Relaxed structures: Lu3ScO6

In Lu3ScO6, one Sc atom in 4 (site 1 of 2) was replaced by Cd or La. All runs used one cell of 40 atoms, in which the atoms and the lattice relaxed.

Cd substituting for Sc (site 1 of 2) in Lu3ScO6 (R-3), 1 in 4, spin-polarized, relaxed in r2SCAN (VASP):
{"group": "R-3", "cell": {"a": 9.32, "c": 21.766}, "sites": [["Cd", "3a", 0, 0, 0], ["Lu", "18f", 0.0411, 0.7742, 0.896], ["Lu", "18f", 0.0428, 0.7764, 0.397], ["O", "18f", 0.0246, 0.8149, 0.7984], ["O", "18f", 0.0249, 0.8133, 0.299], ["O", "18f", 0.0271, 0.8418, 0.5614], ["O", "18f", 0.0287, 0.8374, 0.0673], ["Sc", "3b", 0, 0, 0.5], ["Sc", "6c", 0, 0, 0.2504]]}

Cd substituting for Sc (site 1 of 2) in Lu3ScO6 (R-3), 1 in 4, spin-polarized, relaxed in PBEsol (VASP):
{"group": "R-3", "cell": {"a": 9.27, "c": 21.652}, "sites": [["Cd", "3a", 0, 0, 0], ["Lu", "18f", 0.0409, 0.774, 0.8959], ["Lu", "18f", 0.0427, 0.7763, 0.397], ["O", "18f", 0.0246, 0.8148, 0.7983], ["O", "18f", 0.025, 0.8131, 0.2989], ["O", "18f", 0.0272, 0.842, 0.5614], ["O", "18f", 0.0287, 0.8374, 0.0676], ["Sc", "3b", 0, 0, 0.5], ["Sc", "6c", 0, 0, 0.2504]]}

La substituting for Sc (site 1 of 2) in Lu3ScO6 (R-3), 1 in 4, relaxed in r2SCAN (VASP):
{"group": "R-3", "cell": {"a": 9.302, "c": 22.319}, "sites": [["La", "3a", 0, 0, 0], ["Lu", "18f", 0.0396, 0.7703, 0.8915], ["Lu", "18f", 0.0428, 0.777, 0.3964], ["O", "18f", 0.0222, 0.8094, 0.2995], ["O", "18f", 0.0227, 0.8164, 0.7975], ["O", "18f", 0.0241, 0.8409, 0.5608], ["O", "18f", 0.0299, 0.836, 0.0723], ["Sc", "3b", 0, 0, 0.5], ["Sc", "6c", 0, 0, 0.252]]}

La substituting for Sc (site 1 of 2) in Lu3ScO6 (R-3), 1 in 4, relaxed in PBEsol (VASP):
{"group": "R-3", "cell": {"a": 9.242, "c": 22.179}, "sites": [["La", "3a", 0, 0, 0], ["Lu", "18f", 0.0396, 0.7702, 0.8915], ["Lu", "18f", 0.0428, 0.7771, 0.3963], ["O", "18f", 0.0223, 0.8093, 0.2994], ["O", "18f", 0.0225, 0.8162, 0.7974], ["O", "18f", 0.0242, 0.8411, 0.5609], ["O", "18f", 0.03, 0.8361, 0.0724], ["Sc", "3b", 0, 0, 0.5], ["Sc", "6c", 0, 0, 0.2521]]}
